Relaxed surfaces of Ba2MgGe2O7 (P-421m)

Miller indices refer to the conventional cell with roughly a = 8.4 Å, c = 5.6 Å. A slab's termination, or an adsorbate's site, needn't be the most stable one. Unless it was free, the lattice is the bulk crystal's, which may come from another functional.

A (101) slab with H2O added as an adsorbate (Ba8Ge8H2Mg4O29), relaxed in r2SCAN with the first 34 atoms held:
51
Lattice="8.3882 0 0 0 10.0642 0 0 0 26.5294" pbc="T T F"
O 6.901 9.839 6.784
Ba 7.239 7.436 7.054
O 1.047 7.792 7.992
Ge 7.12 0.794 8.134
O 7.727 2.415 8.165
O 5.137 7.86 8.518
Mg 4.333 9.538 8.854
O 5.613 0.853 9.131
O 8.256 0.005 9.344
Ge 1.125 8.77 9.376
Ba 5.772 3.488 9.512
O 6.881 6.041 9.675
O 2.603 9.716 9.654
O 4.155 5.639 9.946
Ge 5.392 6.927 9.972
Ba 1.26 2.284 10.137
O 1.451 4.872 10.528
Mg 0.036 6.144 10.907
O 0.701 8.004 10.915
Ge 3.049 4.99 11.191
O 3.598 3.311 11.34
O 7.337 2.81 11.411
O 5.304 7.925 11.397
Ba 7.002 10.021 11.704
Ba 2.808 8.839 12.326
O 1.11 0.87 12.633
O 3.143 5.985 12.618
O 7.792 5.484 12.689
Ge 7.243 3.805 12.839
O 4.895 0.791 13.114
Mg 4.23 2.651 13.123
O 5.645 3.923 13.502
Ba 5.454 6.511 13.892
O 8.35 3.156 14.083
Ge 1.177 1.841 14.063
O 2.682 2.724 14.374
O 6.797 9.135 14.36
Ba 1.558 5.31 14.496
Ge 5.347 0.032 14.649
O 4.06 8.825 14.73
O 1.442 7.961 14.814
Mg 0.07 9.246 15.367
O 0.93 0.908 15.51
Ge 2.901 7.985 15.845
O 3.526 6.375 15.867
O 5.265 1 16.049
Ba 3.046 1.394 16.869
O 0.089 8.668 17.314
O 2.582 8.954 17.253
H 1.132 8.78 17.451
H 8.008 9.139 18.005

A (101) slab with H2O added as an adsorbate (Ba8Ge8H2Mg4O29), relaxed in r2SCAN with the first 34 atoms held:
51
Lattice="8.3882 0 0 0 10.0642 0 0 0 26.5294" pbc="T T F"
O 6.901 9.839 6.784
Ba 7.239 7.436 7.054
O 1.047 7.792 7.992
Ge 7.12 0.794 8.134
O 7.727 2.415 8.165
O 5.137 7.86 8.518
Mg 4.333 9.538 8.854
O 5.613 0.853 9.131
O 8.256 0.005 9.344
Ge 1.125 8.77 9.376
Ba 5.772 3.488 9.512
O 6.881 6.041 9.675
O 2.603 9.716 9.654
O 4.155 5.639 9.946
Ge 5.392 6.927 9.972
Ba 1.26 2.284 10.137
O 1.451 4.872 10.528
Mg 0.036 6.144 10.907
O 0.701 8.004 10.915
Ge 3.049 4.99 11.191
O 3.598 3.311 11.34
O 7.337 2.81 11.411
O 5.304 7.925 11.397
Ba 7.002 10.021 11.704
Ba 2.808 8.839 12.326
O 1.11 0.87 12.633
O 3.143 5.985 12.618
O 7.792 5.484 12.689
Ge 7.243 3.805 12.839
O 4.895 0.791 13.114
Mg 4.23 2.651 13.123
O 5.645 3.923 13.502
Ba 5.454 6.511 13.892
O 8.35 3.156 14.083
Ge 1.183 1.842 14.066
O 6.798 9.084 14.278
O 2.695 2.713 14.377
Ba 1.569 5.319 14.516
Ge 5.341 10.02 14.605
O 4.008 8.816 14.691
O 1.366 7.928 15.008
Mg 0.022 9.272 15.412
O 0.94 0.907 15.513
O 3.539 6.386 15.872
Ge 2.901 7.995 15.931
O 5.411 0.819 16.096
H 6.514 10.037 16.833
Ba 3.077 1.332 16.876
O 7.271 9.398 17.106
O 2.755 9.03 17.286
H 7.67 9.74 17.909

A (101) slab with H2O added as an adsorbate (Ba8Ge8H2Mg4O29), relaxed in r2SCAN with the first 34 atoms held:
51
Lattice="8.3882 0 0 0 10.0642 0 0 0 26.5294" pbc="T T F"
O 6.901 9.839 6.784
Ba 7.239 7.436 7.054
O 1.047 7.792 7.992
Ge 7.12 0.794 8.134
O 7.727 2.415 8.165
O 5.137 7.86 8.518
Mg 4.333 9.538 8.854
O 5.613 0.853 9.131
O 8.256 0.005 9.344
Ge 1.125 8.77 9.376
Ba 5.772 3.488 9.512
O 6.881 6.041 9.675
O 2.603 9.716 9.654
O 4.155 5.639 9.946
Ge 5.392 6.927 9.972
Ba 1.26 2.284 10.137
O 1.451 4.872 10.528
Mg 0.036 6.144 10.907
O 0.701 8.004 10.915
Ge 3.049 4.99 11.191
O 3.598 3.311 11.34
O 7.337 2.81 11.411
O 5.304 7.925 11.397
Ba 7.002 10.021 11.704
Ba 2.808 8.839 12.326
O 1.11 0.87 12.633
O 3.143 5.985 12.618
O 7.792 5.484 12.689
Ge 7.243 3.805 12.839
O 4.895 0.791 13.114
Mg 4.23 2.651 13.123
O 5.645 3.923 13.502
Ba 5.454 6.511 13.892
O 8.35 3.156 14.083
Ge 1.2 1.871 14.052
O 2.683 2.773 14.327
O 6.8 9.148 14.387
Ba 1.554 5.296 14.539
Ge 5.316 0.031 14.659
O 4.076 8.769 14.689
O 1.433 7.938 14.938
Mg 0.146 9.33 15.186
O 0.955 0.942 15.503
Ge 2.93 8.072 15.936
O 5.227 1.029 16.024
O 3.564 6.435 15.97
H 3.101 5.322 16.876
Ba 3.042 1.553 16.956
O 2.62 4.507 17.309
O 2.712 9.107 17.263
H 2.244 4.871 18.116
